Relaxed surfaces of SrMgCdP2 (Cm)

Miller indices refer to the conventional cell with roughly a = 7.4 Å, b = 12.9 Å, c = 7.2 Å, beta = 90.1°. A slab's termination, or an adsorbate's site, needn't be the most stable one. Unless it was free, the lattice is the bulk crystal's, which may come from another functional.

A (13-1) slab (12 Cd, 12 Mg, 24 P and 12 Sr atoms), relaxed in PBEsol with the first 27 atoms held:
60
Lattice="10.325 0 0 2.3234 10.0736 0 0 0 27.2937" pbc="T T F"
Mg 4.9 3.917 11.027
Mg 2.248 7.272 11.046
P 4.592 6.396 11.716
P 7.231 3.062 11.783
P 12.288 9.745 11.764
Sr 10.337 2.734 11.996
Sr 7.658 6.115 12.008
Sr 5.001 9.45 11.994
P 10.719 5.788 12.211
P 3.104 2.42 12.264
P 8.028 9.164 12.279
Mg 5.436 1.56 12.958
Cd 2.722 4.9 12.998
Cd 10.374 8.259 12.991
Mg 7.589 3.297 14.343
Cd 4.97 6.692 14.295
Mg 12.564 10.017 14.324
P 9.932 2.422 15.014
P 7.304 5.77 15.061
P 4.57 9.161 15.081
Sr 2.674 2.141 15.305
Sr 10.341 5.476 15.292
Sr 7.675 8.833 15.294
P 5.734 1.813 15.509
P 3.043 5.19 15.576
P 10.767 8.519 15.562
Mg 2.775 7.659 16.255
Mg 9.89 7.913 8.039
Mg 4.922 1.176 8.066
Cd 2.313 4.555 8.164
P 7.28 0.32 8.351
P 4.663 3.658 8.433
P 1.902 7.051 8.482
Sr 0.021 0.026 8.725
Sr 7.678 3.368 8.74
Sr 5.01 6.723 8.687
P 5.374 9.752 8.843
P 10.682 3.058 8.913
P 8.068 6.39 8.886
Mg 10.338 5.501 9.698
Cd 7.633 8.809 9.748
Cd 2.636 2.075 9.759
Cd 7.609 0.571 10.96
Cd 5.402 4.294 16.316
Cd 8.08 0.944 16.351
Cd 10.391 2.809 17.519
Mg 7.65 6.076 17.585
Mg 5 9.448 17.591
P 7.285 8.525 18.349
P 2.324 1.808 18.392
P 9.925 5.19 18.419
Sr 5.328 1.485 18.557
Sr 2.669 4.846 18.613
Sr 10.319 8.217 18.601
P 3.039 7.897 18.827
P 5.77 4.521 18.908
P 8.325 1.181 18.973
Cd 0.374 0.329 19.146
Cd 5.388 7.018 19.168
Mg 8.125 3.666 19.282

A (010) slab (6 Cd, 6 Mg, 12 P and 6 Sr atoms), relaxed in PBEsol:
30
Lattice="7.1775 0 0 0.0142 7.4267 0 0 0 26.1861" pbc="T T F"
P 1.911 2.429 7.662
P 5.28 5.035 7.713
Sr 0.013 0.013 7.815
Mg 2.768 4.804 7.884
Cd 4.467 2.626 8.013
Sr 7.177 3.706 9.78
P 1.862 6.172 9.844
P 5.42 1.168 9.873
Cd 2.547 1.264 9.892
Mg 4.529 6.192 9.851
Cd 4.563 2.467 12.012
Mg 2.687 4.937 12.015
P 5.323 4.969 11.991
Sr 7.173 0.007 12.061
P 1.854 2.493 12.078
Sr 7.18 3.72 14.125
P 1.861 6.207 14.108
Mg 2.679 1.224 14.172
P 5.316 1.256 14.196
Cd 4.57 6.18 14.174
P 1.855 2.458 16.343
Mg 4.522 2.479 16.335
P 5.427 4.882 16.313
Cd 2.554 4.977 16.294
Sr 7.184 7.419 16.407
Cd 4.474 6.339 18.173
Mg 2.761 1.09 18.302
Sr 0.02 3.726 18.371
P 5.273 1.322 18.473
P 1.918 6.142 18.524

A (201) slab (12 Cd, 12 Mg, 24 P and 12 Sr atoms), relaxed in PBEsol with the first 30 atoms held:
60
Lattice="10.325 0 0 -2.3053 10.0644 0 0 0 27.3022" pbc="T T F"
Mg 2.586 0.698 11.028
Cd 5.307 3.998 11.001
Mg 7.917 7.388 11.028
P -0.077 8.288 11.73
P 4.929 1.517 11.766
P 7.641 4.921 11.766
Sr 7.996 1.856 11.988
Sr 0.354 5.202 12.013
Sr 3.028 8.558 12.013
P 3.381 5.533 12.242
P 0.731 2.116 12.273
P 6.121 8.879 12.273
Cd 3.059 3.053 13.001
Cd 5.727 6.401 13.001
Mg -1.872 9.719 12.99
Mg 5.238 1.295 14.329
Mg 7.927 4.67 14.329
Cd 0.323 7.97 14.301
P 7.569 2.196 15.031
P -0.055 5.489 15.066
P 2.657 8.893 15.066
Sr 0.349 2.466 15.314
Sr 3.011 5.828 15.289
Sr 5.694 9.174 15.314
P -1.604 9.505 15.542
P 3.441 2.787 15.573
P 6.072 6.088 15.573
Cd 3.048 0.308 16.302
Mg 5.773 3.627 16.291
Cd 8.4 7.025 16.302
Mg 2.584 3.397 8.045
Mg 5.285 6.787 8.045
Cd 10.297 0.022 8.174
P 2.333 0.929 8.436
P 4.922 4.306 8.411
P 7.635 7.582 8.436
Sr 5.362 1.211 8.727
Sr 8.036 4.568 8.727
Sr 0.362 7.939 8.703
P 8.362 1.565 8.875
P 0.767 4.922 8.895
P 3.394 8.218 8.895
Mg 3.052 5.796 9.72
Cd 0.316 2.521 9.765
Cd 5.633 9.193 9.765
Cd 8.079 1.789 17.513
Mg 0.329 5.247 17.589
Mg 2.978 8.573 17.589
P -0.014 2.797 18.396
P 2.599 6.157 18.382
P 5.29 9.453 18.396
Sr 2.988 3.101 18.611
Sr 5.665 6.459 18.611
Sr -1.995 9.817 18.581
P 3.369 0.013 18.902
P 5.981 3.462 18.902
P 8.759 6.778 18.902
Cd 5.724 0.964 19.151
Cd 8.358 4.27 19.151
Mg 0.779 7.606 19.32

A (001) slab (6 Cd, 6 Mg, 12 P and 6 Sr atoms), relaxed in PBEsol with the first 12 atoms held:
30
Lattice="7.4267 0 0 3.7134 6.4345 0 0 0 27.9367" pbc="T T F"
P 6.222 2.176 12.222
P 2.509 4.259 12.222
P 2.45 0 12.259
Cd 4.969 0 12.983
Mg 1.247 2.157 13.059
Mg 4.961 4.277 13.059
Mg 2.518 0 14.878
Cd 6.211 2.14 14.939
Cd 2.498 4.294 14.939
P 4.944 0 15.742
P 1.284 2.11 15.705
P 4.998 4.324 15.705
Mg 2.487 0 7.8
Cd 6.205 2.148 7.967
Cd 2.491 4.286 7.967
P 4.927 0 8.457
P 1.271 2.111 8.464
P 4.985 4.323 8.464
Sr 0.007 0 10.388
Sr 3.73 2.127 10.387
Sr 7.443 4.308 10.387
Sr 0.018 0 17.556
Sr 3.747 2.163 17.556
Sr 7.46 4.271 17.556
P 2.467 0 19.485
P 6.234 2.175 19.491
P 2.521 4.26 19.491
Cd 4.974 0 19.96
Mg 1.267 2.142 20.104
Mg 4.981 4.292 20.104
